Relaxed structures from a DFT study of these cases:
- B in place of one Ru atom 0.2 Å below the Ru/Si-terminated CsCl-type RuSi(110) surface
- B in place of one Ru atom 2.2 Å below the Ru/Si-terminated CsCl-type RuSi(110) surface
- B in place of one Ru atom 4.2 Å below the Ru/Si-terminated CsCl-type RuSi(110) surface

They can include metastable forms, forms that only their symmetry keeps from distorting, and reference structures, such as a clean host or a free molecule. Many lattices were held, and may come from another functional. Learned potentials proposed many of the starting structures, and made any amorphous part.

A slab (1 B, 35 Ru and 36 Si atoms), relaxed in rev-vdW-DF2 with the first 24 atoms held:
72
Lattice="8.7915 0 0 -2.9305 8.2887 0 0 0 23.9" pbc="T T F"
Ru 4.396 0 5.5
Si 1.954 0.691 5.5
Ru -0.488 1.381 5.5
Si 5.861 2.072 5.5
Ru 3.419 2.763 5.5
Si 0.977 3.454 5.5
Ru -1.465 4.144 5.5
Si 4.884 4.835 5.5
Ru 2.442 5.526 5.5
Si 0 6.216 5.5
Ru -2.442 6.907 5.5
Si 3.907 7.598 5.5
Si 0 0 7.572
Ru 6.349 0.691 7.572
Si 3.907 1.381 7.572
Ru 1.465 2.072 7.572
Si -0.977 2.763 7.572
Ru 5.373 3.454 7.572
Si 2.93 4.144 7.572
Ru 0.488 4.835 7.572
Si -1.954 5.526 7.572
Ru 4.396 6.216 7.572
Si 1.954 6.907 7.572
Ru -0.489 7.598 7.572
Si 1.958 0.698 9.646
Ru -0.489 1.385 9.629
Si 5.86 2.066 9.645
Ru 3.432 2.764 9.625
Si 0.978 3.451 9.639
Ru 7.312 4.144 9.638
Si 4.882 4.829 9.65
Ru 2.441 5.523 9.636
Ru -2.429 6.914 9.648
Si 3.905 7.596 9.645
Ru 1.454 8.278 9.632
Si 0.003 6.21 9.652
Ru 6.341 0.685 11.684
Si 3.916 1.37 11.718
Ru 1.491 2.074 11.668
Si -0.977 2.778 11.713
Ru 5.348 3.445 11.729
Si 2.91 4.137 11.71
Ru 0.466 4.834 11.698
Si 6.828 5.527 11.728
Ru 4.396 6.214 11.704
Si 1.958 6.911 11.734
Ru -0.461 7.614 11.747
Si 5.853 8.285 11.71
Ru -0.467 1.461 13.661
Ru 2.432 5.479 13.72
Ru 6.338 6.923 13.734
Si 1.794 0.674 13.808
Ru 3.377 2.698 13.795
Ru 7.303 4.172 13.761
Si 4.884 4.763 13.843
Si 0.01 6.182 13.815
Si 3.943 7.57 13.841
Ru 1.572 8.284 13.814
Si 5.9 2.038 13.893
Si 0.996 3.396 13.944
B 3.144 1.186 15.214
Ru 6.674 0.665 15.825
Si -0.887 2.796 15.825
Ru 5.384 3.351 15.822
Ru 0.512 4.841 15.788
Ru 4.405 6.12 15.754
Ru -0.435 7.55 15.753
Si 2.926 4.133 15.864
Si 2.068 6.916 15.963
Si 6.836 5.429 16.053
Si -2.807 7.982 16.077
Si 4.523 1.159 16.706

A slab (1 B, 35 Ru and 36 Si atoms), relaxed in rev-vdW-DF2 with the first 24 atoms held:
72
Lattice="8.7915 0 0 -2.9305 8.2887 0 0 0 23.9" pbc="T T F"
Ru 4.396 0 5.5
Si 1.954 0.691 5.5
Ru -0.488 1.381 5.5
Si 5.861 2.072 5.5
Ru 3.419 2.763 5.5
Si 0.977 3.454 5.5
Ru -1.465 4.144 5.5
Si 4.884 4.835 5.5
Ru 2.442 5.526 5.5
Si 0 6.216 5.5
Ru -2.442 6.907 5.5
Si 3.907 7.598 5.5
Si 0 0 7.572
Ru 6.349 0.691 7.572
Si 3.907 1.381 7.572
Ru 1.465 2.072 7.572
Si -0.977 2.763 7.572
Ru 5.373 3.454 7.572
Si 2.93 4.144 7.572
Ru 0.488 4.835 7.572
Si -1.954 5.526 7.572
Ru 4.396 6.216 7.572
Si 1.954 6.907 7.572
Ru -0.489 7.598 7.572
Si 1.953 0.696 9.65
Ru 8.3 1.372 9.625
Si 5.868 2.066 9.641
Ru 3.422 2.768 9.624
Si 0.978 3.452 9.639
Ru 7.325 4.144 9.617
Si 4.885 4.828 9.644
Ru 2.442 5.532 9.634
Ru 4.39 0 9.652
Si 0.001 6.209 9.653
Ru -2.432 6.905 9.651
Si 3.911 7.594 9.65
Ru 6.375 0.693 11.717
Si 3.93 1.385 11.71
Ru 1.465 2.065 11.665
Si -0.964 2.774 11.69
Ru 5.384 3.448 11.685
Si 2.908 4.142 11.717
Ru 0.464 4.832 11.689
Si 6.834 5.529 11.737
Ru 4.384 6.203 11.712
Si 1.956 6.909 11.733
Si -2.919 8.278 11.726
Ru -0.486 7.609 11.76
Ru -0.4 1.385 13.743
Ru 3.385 2.812 13.682
Ru 7.321 4.104 13.747
Ru 2.367 5.533 13.732
Ru 4.446 0.036 13.778
Si 2.096 0.789 13.834
Si 5.922 2.002 13.85
Si 4.912 4.781 13.826
Si -0.015 6.178 13.836
Ru 6.299 6.855 13.791
Si 1.012 3.387 13.949
Si 3.91 7.503 13.868
B 0.65 0.371 15.21
Ru 6.581 0.556 15.819
Ru 5.302 3.276 15.763
Ru 0.427 4.788 15.801
Ru 4.285 6.011 15.789
Ru -0.513 7.58 15.756
Si 7.76 2.764 15.877
Si 2.836 4.002 15.851
Si 1.935 6.854 15.936
Si 6.765 5.409 15.962
Si 4.151 1.091 16.098
Si 5.706 7.661 16.794

A slab (1 B, 35 Ru and 36 Si atoms), relaxed in rev-vdW-DF2 with the first 24 atoms held:
72
Lattice="8.7915 0 0 -2.9305 8.2887 0 0 0 23.9" pbc="T T F"
Ru 4.396 0 5.5
Si 1.954 0.691 5.5
Ru -0.488 1.381 5.5
Si 5.861 2.072 5.5
Ru 3.419 2.763 5.5
Si 0.977 3.454 5.5
Ru -1.465 4.144 5.5
Si 4.884 4.835 5.5
Ru 2.442 5.526 5.5
Si 0 6.216 5.5
Ru -2.442 6.907 5.5
Si 3.907 7.598 5.5
Si 0 0 7.572
Ru 6.349 0.691 7.572
Si 3.907 1.381 7.572
Ru 1.465 2.072 7.572
Si -0.977 2.763 7.572
Ru 5.373 3.454 7.572
Si 2.93 4.144 7.572
Ru 0.488 4.835 7.572
Si -1.954 5.526 7.572
Ru 4.396 6.216 7.572
Si 1.954 6.907 7.572
Ru -0.489 7.598 7.572
Ru 4.406 0 9.637
Si 1.961 0.686 9.639
Ru -0.471 1.393 9.649
Si 5.872 2.073 9.633
Ru 3.413 2.756 9.634
Si 0.975 3.452 9.633
Ru 7.322 4.147 9.612
Si 4.885 4.838 9.636
Ru 2.444 5.525 9.629
Si -0.012 6.215 9.635
Ru 6.333 6.902 9.649
Si 3.908 7.589 9.643
Si -0.002 0.013 11.691
Ru 6.377 0.707 11.704
Si 3.905 1.387 11.722
Ru 1.494 2.092 11.744
Ru 5.389 3.474 11.678
Si 2.94 4.156 11.735
Ru 0.46 4.833 11.668
Ru 4.347 6.212 11.731
Si 1.94 6.912 11.713
Ru -0.497 7.604 11.692
Si -0.999 2.837 11.772
Si -1.926 5.449 11.828
Ru 4.399 0.006 13.716
Ru 6.306 6.974 13.694
Si 2.004 0.666 13.816
Ru -0.483 1.452 13.761
Si 5.892 2.003 13.777
Ru 3.547 2.826 13.79
Si 1.009 3.391 13.795
Si 5.118 4.785 13.794
Ru 2.29 5.488 13.778
Si -0.124 6.079 13.783
Si 3.875 7.522 13.812
B -1.141 3.256 14.652
Ru 5.864 3.446 15.69
Ru 0.127 4.556 15.698
Ru 4.362 6.071 15.707
Ru -0.457 7.486 15.718
Ru 6.392 0.593 15.756
Ru 1.597 2.007 15.77
Si 4.011 1.376 15.898
Si 2.784 4.165 15.854
Si 1.953 6.904 15.921
Si -2.894 8.189 15.918
Si 6.736 5.733 16.084
Si -0.749 2.259 16.585

A slab (1 B, 35 Ru and 36 Si atoms), relaxed in rev-vdW-DF2 with the first 24 atoms held:
72
Lattice="8.7915 0 0 -2.9305 8.2887 0 0 0 23.9" pbc="T T F"
Ru 4.396 0 5.5
Si 1.954 0.691 5.5
Ru -0.488 1.381 5.5
Si 5.861 2.072 5.5
Ru 3.419 2.763 5.5
Si 0.977 3.454 5.5
Ru -1.465 4.144 5.5
Si 4.884 4.835 5.5
Ru 2.442 5.526 5.5
Si 0 6.216 5.5
Ru -2.442 6.907 5.5
Si 3.907 7.598 5.5
Si 0 0 7.572
Ru 6.349 0.691 7.572
Si 3.907 1.381 7.572
Ru 1.465 2.072 7.572
Si -0.977 2.763 7.572
Ru 5.373 3.454 7.572
Si 2.93 4.144 7.572
Ru 0.488 4.835 7.572
Si -1.954 5.526 7.572
Ru 4.396 6.216 7.572
Si 1.954 6.907 7.572
Ru -0.489 7.598 7.572
Ru 4.394 0.015 9.611
Ru 8.293 1.392 9.639
Si 5.875 2.07 9.644
Ru 3.416 2.775 9.634
Si 0.977 3.458 9.633
Ru -1.459 4.161 9.646
Si 4.874 4.81 9.638
Ru 6.336 6.916 9.617
Si 3.916 7.594 9.639
Ru 2.439 5.537 9.657
Si -0.024 6.287 9.692
Si 1.981 0.607 9.769
Ru 6.33 0.629 11.718
Si 3.844 1.272 11.684
Ru 1.445 2.116 11.687
Si 7.818 2.715 11.73
Ru 5.4 3.415 11.718
Si 2.959 4.113 11.734
Ru 0.467 4.921 11.736
Si -1.926 5.518 11.666
Ru 4.434 6.179 11.73
Si 1.93 6.892 11.665
Si -2.813 8.248 11.685
B -0.262 6.935 12.514
Ru -2.228 6.836 13.643
Ru 1.332 8.095 13.645
Ru 8.336 1.249 13.718
Ru 3.45 2.631 13.719
Si 1.971 0.623 13.831
Si 5.866 1.959 13.81
Ru -1.4 4.02 13.776
Si 4.953 4.733 13.829
Ru 2.499 5.407 13.783
Si 3.947 7.498 13.799
Si 1.02 3.342 13.879
Si 0.105 5.932 14.193
Ru 6.299 0.541 15.704
Ru 4.536 6.146 15.721
Ru 1.491 1.929 15.785
Ru 5.411 3.333 15.758
Ru 0.594 4.62 15.947
Ru -0.458 7.493 15.87
Si 3.919 1.3 15.978
Si 7.829 2.585 15.97
Si 3.028 4.022 15.968
Si -1.889 5.373 16.033
Si 2.02 6.75 16.02
Si 5.87 8.228 15.962

A slab (1 B, 35 Ru and 36 Si atoms), relaxed in rev-vdW-DF2 with the first 24 atoms held:
72
Lattice="8.7915 0 0 -2.9305 8.2887 0 0 0 23.9" pbc="T T F"
Ru 4.396 0 5.5
Si 1.954 0.691 5.5
Ru -0.488 1.381 5.5
Si 5.861 2.072 5.5
Ru 3.419 2.763 5.5
Si 0.977 3.454 5.5
Ru -1.465 4.144 5.5
Si 4.884 4.835 5.5
Ru 2.442 5.526 5.5
Si 0 6.216 5.5
Ru -2.442 6.907 5.5
Si 3.907 7.598 5.5
Si 0 0 7.572
Ru 6.349 0.691 7.572
Si 3.907 1.381 7.572
Ru 1.465 2.072 7.572
Si -0.977 2.763 7.572
Ru 5.373 3.454 7.572
Si 2.93 4.144 7.572
Ru 0.488 4.835 7.572
Si -1.954 5.526 7.572
Ru 4.396 6.216 7.572
Si 1.954 6.907 7.572
Ru -0.489 7.598 7.572
Ru -0.482 1.391 9.615
Ru 3.427 2.767 9.63
Si 0.977 3.475 9.627
Ru -1.451 4.143 9.638
Ru 2.444 5.537 9.645
Ru 6.353 6.883 9.592
Si 3.866 7.583 9.62
Ru 4.377 0.013 9.67
Si 1.964 0.64 9.716
Si 5.864 2.096 9.658
Si 4.872 4.815 9.654
Si -0.033 6.311 9.79
Si 5.682 8.195 11.479
Ru 6.372 0.702 11.705
Ru 1.499 2.138 11.676
Si 7.811 2.771 11.734
Ru 5.391 3.46 11.716
Si 2.951 4.138 11.741
Ru 0.504 4.871 11.712
Si -1.893 5.603 11.723
Ru 4.409 6.21 11.714
Si 3.858 1.302 11.768
Si 1.819 6.957 11.753
B 1.179 0.31 12.717
Ru -1.404 4.151 13.734
Ru 2.505 5.518 13.742
Ru -0.441 1.417 13.794
Ru 3.494 2.789 13.764
Si 0.068 6.261 13.836
Ru -2.374 6.876 13.808
Ru 1.614 8.283 13.78
Si 5.934 2.099 13.868
Si 1.05 3.459 13.885
Si 4.948 4.85 13.85
Si 3.989 7.599 13.861
Si 2.299 0.76 14.162
Ru 6.469 0.719 15.828
Ru 5.436 3.473 15.8
Ru 0.536 4.852 15.788
Ru 4.459 6.239 15.799
Ru 1.559 2.116 15.89
Si -0.908 2.795 15.942
Ru -0.355 7.575 15.898
Si 0.104 0.013 16.013
Si 2.994 4.198 15.953
Si -1.891 5.549 15.978
Si 2.054 6.909 16.005
Si 4.035 1.399 16.118
